Relaxed structures: F-43m InP(110) on Pm-3m SrZrO3(110)

1 cell of InP(110) on 1 of SrZrO3(110), with [1-10] along [001]; the film is strained by −0.5% and −0.5% in the plane and +0.5% along its normal. The learned potential PET-MAD placed the film on the substrate, for up to three pairs of terminations. DFT then relaxed up to 6 Å on each side of the interface, with the rest of the substrate held and the rest of the film rigid, and the same atoms of each slab alone.

The interface (11 In, 21 O, 11 P, 7 Sr and 7 Zr atoms), relaxed in r2SCAN+rVV10:
57
Lattice="4.1398 0 0 0 5.8546 0 0 0 56" pbc="T T F"
O 2.075 4.827 6.917
O 0.002 2.68 7.626
Sr 0.002 0.119 7.774
Zr 2.072 3.133 7.829
O 2.071 1.164 8.988
O 2.069 4.005 9.589
Zr 2.07 0.033 10.666
O 0.001 5.761 10.707
Sr 0 3.079 10.872
O 2.07 1.464 12.182
O 2.07 4.391 12.182
Sr 0 0 13.646
O 0 2.927 13.646
Zr 2.07 2.927 13.646
O 2.07 1.464 15.11
O 2.07 4.391 15.11
O 0 0 16.573
Zr 2.07 0 16.573
Sr 0 2.927 16.573
O 2.07 1.464 18.037
O 2.07 4.391 18.037
Sr 0 0 19.501
O 0 2.927 19.501
Zr 2.07 2.927 19.501
O 2.07 1.464 20.964
O 2.07 4.391 20.964
Sr 0 3.04 22.315
O 0 5.843 22.412
Zr 2.07 5.847 22.446
O 2.07 4.033 23.564
O 2.07 0.971 24.275
O 0 2.912 24.863
Zr 2.07 2.873 25.213
Sr 0 5.562 25.188
O 2.07 4.481 26.395
P 0.001 1.272 27.81
In 2.071 5.636 28.189
In 0 2.555 30.006
P 2.07 4.023 30.118
P 0 1.125 32.135
In 2.07 5.505 32.183
In 4.139 2.558 34.249
P 2.07 4.032 34.25
P 0.001 1.105 36.34
In 2.069 5.485 36.34
In 4.139 2.558 38.431
P 2.07 4.032 38.431
P 0.001 1.105 40.522
In 2.069 5.485 40.521
In 4.139 2.558 42.612
P 2.07 4.032 42.612
P 0.005 1.137 44.727
In 2.074 5.51 44.665
P 2.08 4.041 46.765
In 0.01 2.575 46.868
In 2.074 0.052 48.441
P 0.006 1.29 49.1

The strained slab of F-43m InP(110) alone (11 In and 11 P atoms), relaxed in r2SCAN+rVV10:
22
Lattice="4.1398 0 0 0 5.8546 0 0 0 34.56" pbc="T T F"
P 4.136 1.3 6.593
In 2.066 0.058 7.262
In 4.137 2.564 8.825
P 2.067 4.04 8.942
P 4.136 1.14 10.981
In 2.066 5.512 11.038
In 4.133 2.562 13.098
P 2.064 4.035 13.099
P 4.134 1.108 15.19
In 2.063 5.489 15.189
In 4.133 2.562 17.28
P 2.064 4.035 17.28
P 4.134 1.108 19.371
In 2.063 5.489 19.371
In 4.133 2.562 21.461
P 2.064 4.035 21.462
In 2.067 5.513 23.514
P 4.138 1.141 23.577
P 2.074 4.044 25.615
In 0.004 2.578 25.718
In 2.067 0.055 27.29
P 0 1.294 27.95
